Relaxed surfaces of GeNi9 (Cmmm)

Miller indices refer to the conventional cell with roughly a = 3.5 Å, b = 17.5 Å, c = 3.5 Å. A slab's termination, or an adsorbate's site, needn't be the most stable one. Unless it was free, the lattice is the bulk crystal's, which may come from another functional.

A (010) slab (2 Ge and 18 Ni atoms, net moment 10.6 μB), relaxed in r2SCAN with the first 8 atoms held:
20
Lattice="3.5098 0 0 0 3.5131 0 0 0 29.6446" pbc="T T F"
Ni 0 0 12.153
Ni 1.755 1.757 12.166
Ni 1.755 0 13.937
Ge 0 1.757 13.937
Ni 0 0 15.72
Ni 1.755 1.757 15.708
Ni 1.755 0 17.431
Ni 0 1.757 17.459
Ni 1.755 0 7.053
Ni 0 1.757 7.056
Ni 0 0 8.702
Ni 1.755 1.757 8.702
Ni 1.755 0 10.446
Ni 0 1.757 10.418
Ni 0 0 19.128
Ni 1.755 1.757 19.164
Ni 1.755 0 20.877
Ni 0 1.757 20.869
Ge 0 0 22.587
Ni 1.755 1.757 22.659

A (151) slab (6 Ge and 54 Ni atoms, net moment 33.9 μB), relaxed in r2SCAN:
60
Lattice="4.966 0 0 1.2473 10.7019 0 0 0 24.1394" pbc="T T F"
Ge 2.489 4.311 6.903
Ni 0.001 0.009 7.027
Ni 2.489 0.013 7.05
Ni 3.736 2.146 7.041
Ni 1.24 2.152 7.04
Ni 4.972 4.315 7.03
Ni 2.49 8.599 7.049
Ni 1.247 6.473 7.068
Ni 3.733 6.472 7.071
Ni 4.974 8.591 7.053
Ni 1.246 0.733 9.025
Ni 3.725 0.727 9.023
Ni 2.488 2.895 9.039
Ge 4.971 2.897 9.035
Ni 2.491 7.175 9.042
Ni 4.972 7.154 9.044
Ni 1.25 9.305 9.035
Ni 3.733 9.28 9.015
Ni 1.253 5.036 9.058
Ni 3.724 5.029 9.051
Ni 1.247 7.838 11.037
Ni 2.493 9.969 11.036
Ni 4.971 9.974 11.039
Ge 2.486 1.44 11.064
Ni 4.967 1.446 11.051
Ni 1.244 3.607 11.076
Ni 3.729 3.614 11.077
Ni 2.486 5.737 11.056
Ni 4.971 5.755 11.08
Ni 3.73 7.859 11.051
Ge 0 0.001 13.075
Ni 1.239 2.173 13.103
Ni 3.728 2.168 13.101
Ni 2.485 4.304 13.103
Ni 4.969 4.284 13.088
Ni 1.247 6.406 13.084
Ni 3.727 6.387 13.06
Ni 2.489 8.535 13.063
Ni 4.969 8.528 13.063
Ni 3.731 10.696 13.088
Ni 1.239 0.707 15.114
Ni 3.726 0.713 15.116
Ni 2.483 2.837 15.104
Ni 4.966 2.862 15.124
Ni 1.242 4.967 15.097
Ni 3.727 4.988 15.095
Ni 2.48 7.107 15.082
Ni 4.975 7.113 15.088
Ni 1.244 9.248 15.101
Ge 3.728 9.245 15.104
Ni 2.484 1.431 17.113
Ni 4.962 1.427 17.089
Ni 1.242 3.543 17.09
Ni 3.724 3.552 17.087
Ni 2.485 5.669 17.071
Ni 4.965 5.67 17.068
Ni 3.726 7.827 17.11
Ni 2.493 9.99 17.1
Ni 4.962 9.996 17.099
Ge 1.244 7.832 17.237

A (131) slab (5 Ge and 45 Ni atoms, net moment 28.2 μB), relaxed in r2SCAN:
50
Lattice="4.966 0 0 -1.238 9.48 0 0 0 24.9348" pbc="T T F"
Ni 0.004 5.097 7.144
Ni 2.478 5.105 7.127
Ni 1.238 3.066 7.504
Ni 3.726 3.065 7.504
Ge 2.479 0.947 7.797
Ni -0.003 0.971 7.923
Ni -0.001 8.35 8.345
Ni 2.485 8.35 8.35
Ni 1.241 6.312 8.811
Ni 3.725 6.314 8.783
Ni -0.004 4.196 9.294
Ni 2.487 4.216 9.288
Ni 1.246 2.109 9.76
Ni 3.718 2.1 9.752
Ni 2.48 0.001 10.16
Ge 3.726 9.473 10.168
Ni 0.003 7.371 10.634
Ni 2.482 7.366 10.637
Ni 1.241 5.272 11.086
Ni 3.726 5.3 11.095
Ni 0 3.239 11.574
Ni 2.481 3.213 11.554
Ni 1.239 1.135 12.017
Ni 3.723 1.137 12.015
Ge 1.243 8.505 12.467
Ni 3.726 8.505 12.467
Ni 0.001 6.392 12.92
Ni 2.484 6.394 12.918
Ni 1.242 4.316 13.381
Ni 3.723 4.29 13.361
Ni -0.002 2.23 13.84
Ni 2.482 2.257 13.849
Ni 1.241 0.163 14.298
Ni 3.721 0.158 14.301
Ni 1.243 7.528 14.775
Ge 3.725 7.536 14.767
Ni 0.006 5.429 15.183
Ni 2.477 5.42 15.175
Ni 1.237 3.313 15.647
Ni 3.727 3.333 15.64
Ni 2.482 1.217 16.124
Ni -0.002 1.215 16.151
Ni 0 8.659 16.585
Ni 2.487 8.659 16.59
Ni 3.727 6.558 17.012
Ge 1.244 6.582 17.138
Ni -0.003 4.464 17.431
Ni 2.486 4.463 17.431
Ni 1.245 2.424 17.807
Ni 3.719 2.432 17.791

A (001) slab (3 Ge and 27 Ni atoms, net moment 15.9 μB), relaxed in r2SCAN with the first 10 atoms held:
30
Lattice="3.5131 0 0 -1.7566 8.7177 0 0 0 22.7546" pbc="T T F"
Ni 1.757 0 10.5
Ni 0 1.771 10.5
Ni 1.757 3.494 10.5
Ni 0 5.224 10.5
Ni 1.757 6.947 10.5
Ge 0 0 12.255
Ni 1.757 1.783 12.255
Ni 0 3.522 12.255
Ni 1.757 5.196 12.255
Ni 0 6.934 12.255
Ni 1.757 0 7.045
Ni 0 1.77 7.06
Ni 1.757 3.491 7.065
Ni 0 5.227 7.065
Ni 1.757 6.948 7.06
Ge 0 0 8.725
Ni 1.757 1.783 8.742
Ni 0 3.516 8.735
Ni 1.757 5.202 8.735
Ni 0 6.935 8.742
Ni 1.757 0 13.977
Ni 0 1.752 14.014
Ni 1.757 3.48 14.029
Ni 0 5.238 14.029
Ni 1.757 6.966 14.014
Ni 1.757 1.691 15.717
Ni 0 3.5 15.683
Ni 1.757 5.218 15.683
Ni 0 7.026 15.717
Ge 0 0 15.829

A (010) slab (8 Ge and 72 Ni atoms, net moment 43.1 μB), relaxed in r2SCAN:
80
Lattice="4.966 0 0 0.0093 9.9319 0 0 0 31.4155" pbc="T T F"
Ni 2.489 0.149 7.098
Ni 4.962 2.334 7.099
Ge 2.481 2.556 7.114
Ge 0.013 9.859 7.112
Ni 1.227 3.757 8.736
Ni 3.735 3.759 8.743
Ni 1.266 8.658 8.735
Ni 3.725 8.655 8.742
Ni 1.247 6.207 8.824
Ni 3.73 6.207 8.824
Ni 1.242 1.241 8.858
Ni 3.726 1.241 8.852
Ni 0.002 2.504 10.493
Ni 2.485 2.519 10.514
Ni 0.006 4.981 10.478
Ni 2.484 4.957 10.461
Ni 2.488 7.435 10.478
Ni 0.01 7.458 10.46
Ni 0.009 9.895 10.513
Ni 2.492 9.91 10.492
Ni 1.243 1.24 12.178
Ni 3.726 1.24 12.205
Ni 1.243 3.738 12.217
Ni 3.727 3.738 12.189
Ni 1.247 6.209 12.195
Ni 3.73 6.209 12.22
Ni 1.252 8.677 12.218
Ni 3.733 8.676 12.189
Ni 0.002 0.001 13.929
Ni 0.002 2.482 13.927
Ni 2.484 2.48 13.925
Ni 2.486 4.968 13.941
Ni 4.969 4.967 13.929
Ni 0.007 7.449 13.945
Ni 2.491 7.45 13.933
Ni 2.494 9.931 13.93
Ge 1.242 1.241 15.702
Ni 3.725 1.24 15.702
Ni 1.244 3.723 15.704
Ge 3.727 3.724 15.701
Ge 1.248 6.208 15.714
Ni 3.731 6.209 15.712
Ni 1.251 8.692 15.713
Ge 3.733 8.691 15.714
Ni 2.482 0.001 17.485
Ni 4.964 -0.001 17.486
Ni 0.002 2.483 17.471
Ni 2.484 2.482 17.483
Ni 0.007 4.965 17.487
Ni 2.489 4.964 17.474
Ni 0.007 7.449 17.488
Ni 2.491 7.452 17.491
Ni 1.242 1.256 19.226
Ni 3.724 1.255 19.198
Ni 1.246 3.723 19.195
Ni 3.729 3.723 19.221
Ni 1.248 6.193 19.227
Ni 3.733 6.194 19.199
Ni 1.249 8.692 19.21
Ni 3.733 8.692 19.238
Ni 0 0.037 20.902
Ni 2.483 0.022 20.924
Ni 2.487 2.497 20.938
Ni 4.97 4.951 20.937
Ni 0.007 7.428 20.923
Ni 2.49 7.413 20.901
Ni 4.965 2.474 20.956
Ni 2.491 4.975 20.955
Ni 1.245 3.725 22.591
Ni 3.728 3.725 22.591
Ni 1.25 8.691 22.564
Ni 3.733 8.691 22.558
Ni 1.25 1.277 22.674
Ni 3.709 1.274 22.68
Ni 1.24 6.173 22.673
Ni 3.748 6.175 22.679
Ge 4.963 0.073 24.303
Ge 2.495 7.376 24.302
Ni 0.014 7.598 24.317
Ni 2.487 9.783 24.317
